Relaxed point defects in Cd3O2S (Cc)

Each is one defect in a periodic cell, named by the atoms that it adds and removes. Nearby atoms may have rearranged, and its site needn't be the most stable one. Unless it was free, the lattice is the bulk crystal's, which may come from another functional.

One Cd vacancy (Cd47O32S16, charge -2), relaxed in r2SCAN:
95
Lattice="4.1577 0 -12.2103 -12.9862 0 -0.0102 -6.4931 11.3713 -0.0051" pbc="T T T"
Cd -8.818 0.904 -12.182
Cd -2.382 0.9 -12.191
Cd 1.166 3.118 -12.206
Cd -1.998 8.772 -12.185
Cd -5.293 3.099 -12.146
Cd -11.805 10.137 -11.96
Cd -8.608 4.485 -11.931
Cd -2.106 4.496 -11.916
Cd -5.307 10.216 -11.934
O -9.782 2.744 -11.814
S -6.421 0.968 -11.398
S -0.004 1.022 -11.406
O -6.497 4.771 -11.368
O -0.015 4.774 -11.357
S -9.694 6.738 -11.431
S -3.235 6.712 -11.436
O -12.966 8.384 -11.369
O -6.461 8.444 -11.353
O -9.71 10.402 -11.393
O -3.202 10.414 -11.361
O -3.258 2.732 -11.334
Cd -12.738 8.226 -9.156
Cd -9.873 10.405 -9.177
Cd -3.043 2.557 -9.104
Cd 0.064 4.737 -9.117
Cd -6.647 4.766 -9.144
Cd -6.276 8.273 -9.116
Cd -3.354 10.506 -9.141
Cd -6.434 1.192 -8.889
Cd 0.211 1.236 -8.908
Cd -9.677 6.682 -8.892
Cd -3.029 6.869 -8.934
S -10.511 4.331 -8.597
S -4.181 4.696 -8.399
S -13.942 10.29 -8.364
S -7.498 10.353 -8.389
O -4.264 0.88 -8.349
O -1.01 2.957 -8.302
O -7.527 6.632 -8.331
O -0.94 6.561 -8.339
O -10.717 8.547 -8.325
O -4.224 8.586 -8.32
O 2.096 0.685 -8.158
O -7.194 2.992 -8.123
Cd -4.412 0.915 -6.151
Cd -10.897 0.893 -6.063
Cd -0.823 3.086 -6.088
Cd -10.577 4.39 -6.12
Cd -14.124 6.578 -6.143
Cd -7.688 6.594 -6.13
Cd -10.557 8.787 -6.116
Cd -4.079 8.773 -6.113
Cd -7.31 3.108 -6.007
Cd -4.147 4.479 -5.909
Cd -13.893 10.191 -5.861
Cd -7.377 10.208 -5.898
S -11.696 6.632 -5.44
S -2.032 1.019 -5.264
O -11.784 2.756 -5.25
O -8.574 4.767 -5.256
O -2.048 4.754 -5.292
S -5.288 6.684 -5.317
O -15.026 8.401 -5.269
O -8.537 8.444 -5.251
O -11.776 10.432 -5.286
S -8.507 1.01 -5.235
O -5.251 2.724 -5.212
O -5.298 10.382 -5.229
Cd -2.185 4.748 -3.083
Cd -8.767 4.764 -3.068
Cd -14.842 8.222 -3.051
Cd -11.925 10.475 -3.077
Cd -11.643 2.615 -3.033
Cd -5.15 2.561 -3.016
Cd -8.36 8.282 -3.039
Cd -5.451 10.422 -3.043
Cd -11.656 6.88 -2.941
Cd -5.21 6.808 -2.815
Cd -8.471 1.163 -2.739
Cd -1.892 1.229 -2.739
S -12.786 4.732 -2.286
O -12.805 8.621 -2.252
S -16.044 10.287 -2.251
O -6.359 0.902 -2.191
O 0.207 0.899 -2.225
O -9.614 2.936 -2.16
O -3.135 2.952 -2.246
S -6.375 4.629 -2.228
O -9.59 6.637 -2.231
O -3.102 6.585 -2.238
O -6.334 8.584 -2.19
S -9.543 10.367 -2.239
Cd -16.226 6.561 -0.038
Cd -9.786 6.6 -0.024
Cd -12.625 8.78 -0.019

One interstitial O atom (Cd48O33S16, charge -2), relaxed in r2SCAN:
97
Lattice="4.1577 0 -12.2103 -12.9862 0 -0.0102 -6.4931 11.3713 -0.0051" pbc="T T T"
Cd -5.199 3.12 -12.176
Cd 1.263 3.077 -12.203
Cd -5.707 6.612 -12.166
Cd -8.439 8.922 -12.195
Cd -8.521 4.369 -12.022
Cd -11.955 6.628 -12.013
Cd -11.804 10.231 -12.003
Cd -5.298 10.228 -11.982
Cd -2.066 4.558 -11.946
S -9.33 6.69 -11.609
O 0.011 4.651 -11.468
O -13.038 8.568 -11.529
S 0.045 1.016 -11.411
S -6.44 1.067 -11.428
O -9.705 2.669 -11.363
O -6.452 4.713 -11.36
S -3.295 6.708 -11.391
O -3.224 10.429 -11.354
O -9.713 10.514 -11.39
O -3.202 2.777 -11.325
O -6.435 8.505 -11.324
O -11.832 6.627 -9.839
Cd -6.779 4.802 -9.173
Cd -0.014 4.937 -9.169
Cd -12.855 8.314 -9.151
Cd -3.412 10.349 -9.156
Cd -9.819 10.477 -9.165
Cd -9.458 2.441 -9.146
Cd -2.993 2.662 -9.106
Cd -6.395 8.284 -9.112
Cd -9.821 6.818 -9.037
Cd -6.287 1.161 -8.93
Cd 0.19 1.328 -8.919
Cd -3.216 6.796 -8.873
S -13.993 10.361 -8.36
S -7.419 10.468 -8.374
O 2.242 0.834 -8.333
O -4.199 0.976 -8.333
O -7.453 2.888 -8.303
O -0.97 3.076 -8.314
S -4.391 4.617 -8.333
O -7.652 6.643 -8.35
O -4.351 8.585 -8.262
S -10.597 4.41 -8.197
O -1.207 6.635 -8.17
O -10.688 8.75 -8.227
Cd -7.7 6.628 -6.157
Cd -10.914 0.932 -6.15
Cd -4.409 0.954 -6.137
Cd -7.317 3.162 -6.103
Cd -0.791 3.198 -6.094
Cd -10.56 8.816 -6.082
Cd -4.079 8.781 -6.061
Cd -14.166 6.642 -6.043
Cd -13.883 10.196 -5.852
Cd -7.394 10.213 -5.886
Cd -4.141 4.55 -5.841
Cd -10.627 4.518 -5.744
S -8.511 1.061 -5.356
S -2.007 1.079 -5.36
O -11.788 10.497 -5.277
O -5.294 10.458 -5.281
O -11.794 2.721 -5.214
O -5.296 2.771 -5.244
O -8.507 4.796 -5.211
O -2.063 4.774 -5.201
S -11.763 6.741 -5.242
S -5.311 6.729 -5.247
O -15.055 8.48 -5.173
O -8.528 8.46 -5.235
Cd -5.442 10.415 -3.079
Cd -11.913 10.513 -3.084
Cd -11.554 2.496 -3.023
Cd -5.089 2.629 -3.036
Cd -8.707 4.825 -3.014
Cd -2.202 4.815 -2.993
Cd -8.385 8.242 -3.034
Cd -8.377 1.239 -2.864
Cd -1.898 1.204 -2.865
Cd -14.861 8.301 -2.95
Cd -11.747 6.874 -2.729
Cd -5.118 6.87 -2.721
S -12.774 4.579 -2.32
S -16.035 10.439 -2.307
S -9.526 10.375 -2.28
O 0.169 0.881 -2.212
O -6.304 0.974 -2.218
O -3.061 2.932 -2.222
O -9.552 2.958 -2.188
S -6.323 4.68 -2.25
O -9.631 6.637 -2.173
O -6.362 8.607 -2.234
O -12.814 8.711 -2.211
O -16.028 6.637 -2.099
Cd -12.97 0.848 -0.021
Cd -6.488 0.977 -0.014
Cd -6.218 8.754 -0.007
